Relaxed structures: Pnma Sb2Se3(101) on R3m BaTiO3(11-20)

1 cell of Sb2Se3(101) on 3 of BaTiO3(11-20), with [010] along [1-10-1]; the film is strained by +1.7% and +0.2% in the plane and −0.2% along its normal. The learned potential PET-MAD placed the film on the substrate, for up to three pairs of terminations. DFT then relaxed up to 6 Å on each side of the interface, with the rest of the substrate held and the rest of the film rigid, and the same atoms of each slab alone.

The interface (21 Ba, 63 O, 24 Sb, 36 Se and 21 Ti atoms), relaxed in r2SCAN+rVV10:
165
Lattice="4.0016 0 0 0.046 16.9934 0 0 0 60.48" pbc="T T F"
O 1.975 4.232 7.304
O 1.99 9.896 7.304
O 2.006 15.561 7.304
Ba 3.998 5.642 8.336
Ba 4.013 11.307 8.336
Ba 4.028 16.971 8.336
O 3.96 2.667 8.48
O 3.976 8.331 8.48
O 3.991 13.996 8.48
Ti 2.004 3.031 8.559
Ti 2.02 8.695 8.559
Ti 2.035 14.36 8.559
O 1.957 1.244 9.82
O 1.973 6.909 9.82
O 1.988 12.573 9.82
O 1.97 4.158 9.971
O 1.986 9.822 9.971
O 2.001 15.487 9.971
Ti 2.058 0.079 11.278
Ba 4.006 2.823 11.334
O 3.941 5.612 11.282
Ti 2.073 5.744 11.278
Ba 4.021 8.488 11.334
O 3.956 11.277 11.282
Ti 2.089 11.408 11.278
Ba 4.037 14.152 11.334
O 3.971 16.941 11.282
O 1.961 1.338 12.699
O 1.969 4.17 12.734
O 1.977 7.002 12.699
O 1.984 9.834 12.734
O 1.992 12.666 12.699
O 2 15.499 12.734
O 3.941 2.771 14.13
Ti 2.047 2.886 14.13
Ba 4.014 5.661 14.13
O 3.957 8.436 14.13
Ti 2.062 8.551 14.13
Ba 4.03 11.325 14.13
O 3.972 14.1 14.13
Ti 2.077 14.215 14.13
Ba 4.045 16.99 14.13
O 1.969 4.17 15.526
O 1.984 9.834 15.526
O 2 15.499 15.526
O 1.961 1.338 15.561
O 1.977 7.002 15.561
O 1.992 12.666 15.561
Ti 2.039 0.054 16.957
Ba 4.007 2.829 16.957
O 3.949 5.604 16.957
Ti 2.054 5.718 16.957
Ba 4.022 8.493 16.957
O 3.964 11.268 16.957
Ti 2.07 11.383 16.957
Ba 4.037 14.157 16.957
O 3.979 16.933 16.957
O 1.961 1.338 18.353
O 1.969 4.17 18.388
O 1.977 7.002 18.353
O 1.984 9.834 18.388
O 1.992 12.666 18.353
O 2 15.499 18.388
O 3.941 2.771 19.784
Ti 2.047 2.886 19.784
Ba 4.014 5.661 19.784
O 3.957 8.436 19.784
Ti 2.062 8.551 19.784
Ba 4.03 11.325 19.784
O 3.972 14.1 19.784
Ti 2.077 14.215 19.784
Ba 4.045 16.99 19.784
O 1.968 4.153 21.135
O 1.966 1.329 21.247
O 1.974 7.032 21.23
O 1.983 9.862 21.177
O 2 15.478 21.173
O 1.989 12.671 21.264
Ti 2.055 0.065 22.612
Ba 4.001 2.832 22.563
O 3.943 5.614 22.612
Ba 4.021 8.46 22.639
Ti 2.095 11.331 22.633
Ba 0.04 14.115 22.553
O 3.978 16.893 22.622
Ti 2.065 5.753 22.653
O 3.942 11.282 22.655
O 1.972 4.13 23.874
O 1.976 9.826 23.959
O 2.007 15.465 24.002
O 1.962 1.176 24.097
O 1.974 6.916 24.078
O 1.967 12.613 24.139
O 3.969 2.627 25.342
Ti 1.994 2.994 25.286
Ti 2.085 14.235 25.275
O 3.965 8.429 25.428
O 3.951 13.999 25.422
Ti 2.035 8.716 25.475
Ba 4.034 16.943 25.545
Ba 3.994 5.659 25.626
Ba 4.018 11.298 25.6
O 1.977 4.172 26.533
O 2.003 10.044 26.595
O 1.959 15.361 26.765
Se 1.967 7.246 28.007
Se 3.969 3.69 28.717
Sb 1.969 15.22 28.9
Se 3.924 0.012 28.962
Sb 3.966 6.251 29.55
Se 3.98 12.573 30.215
Sb 1.969 2.777 30.419
Sb 1.979 10.515 30.985
Se 1.967 5.152 31.501
Se 3.981 8.671 31.793
Se 1.978 15.544 31.825
Se 3.968 2.113 32.54
Sb 3.978 13.791 32.521
Se 1.981 11.499 33.343
Sb 3.964 4.501 33.528
Sb 3.986 9.085 34.46
Se 1.987 7.298 34.625
Sb 1.965 1.18 34.998
Se 1.963 3.833 35.373
Se 1.996 14.91 35.544
Se 3.967 1.024 36.773
Se 3.999 12.094 36.942
Sb 3.998 14.746 37.319
Se 3.976 8.628 37.696
Sb 1.98 6.846 37.863
Se 3.971 4.45 38.814
Sb 1.995 11.432 38.794
Sb 1.969 2.302 39.424
Se 1.989 13.85 39.713
Se 3.972 0.465 40.162
Se 1.971 7.223 40.497
Se 3.997 10.837 40.94
Sb 3.972 5.386 41.234
Se 1.967 3.237 41.845
Sb 3.988 13.255 41.861
Sb 3.964 0.846 42.792
Se 2.01 16.052 42.958
Sb 1.989 9.934 43.331
Se 1.987 12.586 43.706
Se 1.974 6.67 43.877
Se 3.99 9.778 45.106
Se 3.977 3.854 45.275
Sb 3.976 6.506 45.652
Se 3.954 0.388 46.029
Sb 2.004 15.599 46.196
Sb 1.973 3.193 47.126
Se 3.995 13.204 47.146
Sb 1.988 11.072 47.765
Se 1.977 5.634 48.001
Se 3.997 9.189 48.491
Se 1.997 15.981 48.853
Se 3.981 2.621 49.169
Sb 3.992 14.152 49.551
Sb 3.976 4.992 50.194
Se 1.997 12.027 50.154
Sb 3.993 9.502 51.088
Se 1.994 7.806 51.515
Sb 1.981 1.599 51.564
Se 1.979 4.223 52.006
Se 3.981 1.074 53.211

The strained slab of Pnma Sb2Se3(101) alone (24 Sb and 36 Se atoms), relaxed in r2SCAN+rVV10:
60
Lattice="4.0016 0 0 0.046 16.9934 0 0 0 40.32" pbc="T T F"
Se 1.968 6.639 7.244
Se 3.969 3.541 8.476
Sb 3.969 6.152 8.902
Se 3.992 16.927 8.987
Sb 1.99 15.225 9.385
Sb 1.97 2.755 10.284
Se 3.991 12.704 10.331
Sb 1.989 10.583 10.94
Se 1.969 5.117 11.323
Se 3.991 8.745 11.653
Se 1.991 15.55 11.974
Se 3.969 2.104 12.457
Sb 3.987 13.672 12.722
Se 1.991 11.561 13.327
Sb 3.968 4.526 13.371
Sb 3.99 9.11 14.303
Se 1.99 7.323 14.468
Sb 1.969 1.205 14.841
Se 1.967 3.858 15.216
Se 2 14.935 15.387
Se 3.97 1.049 16.616
Se 4.003 12.119 16.785
Sb 4.002 14.771 17.162
Se 3.98 8.653 17.539
Sb 1.984 6.87 17.706
Sb 1.999 11.457 18.637
Se 3.975 4.475 18.657
Sb 1.973 2.327 19.267
Se 1.993 13.874 19.556
Se 3.976 0.49 20.005
Se 1.975 7.248 20.34
Se 4.001 10.862 20.783
Sb 3.976 5.41 21.077
Se 1.971 3.261 21.688
Sb 3.991 13.28 21.704
Sb 3.968 0.87 22.636
Se 2.014 16.077 22.801
Sb 1.992 9.958 23.174
Se 1.991 12.611 23.549
Se 1.978 6.695 23.72
Se 3.994 9.803 24.949
Se 3.98 3.879 25.118
Sb 3.98 6.531 25.495
Se 3.958 0.413 25.872
Sb 2.008 15.624 26.039
Sb 1.977 3.217 26.969
Se 3.999 13.229 26.989
Sb 1.992 11.097 27.608
Se 1.981 5.659 27.844
Se 4.001 9.213 28.334
Se 2.001 16.006 28.696
Se 3.985 2.646 29.012
Sb 3.995 14.177 29.394
Sb 3.979 5.017 30.036
Se 2.001 12.052 29.997
Sb 3.997 9.527 30.93
Sb 1.985 1.624 31.407
Se 1.997 7.831 31.358
Se 1.983 4.248 31.849
Se 3.985 1.098 33.054
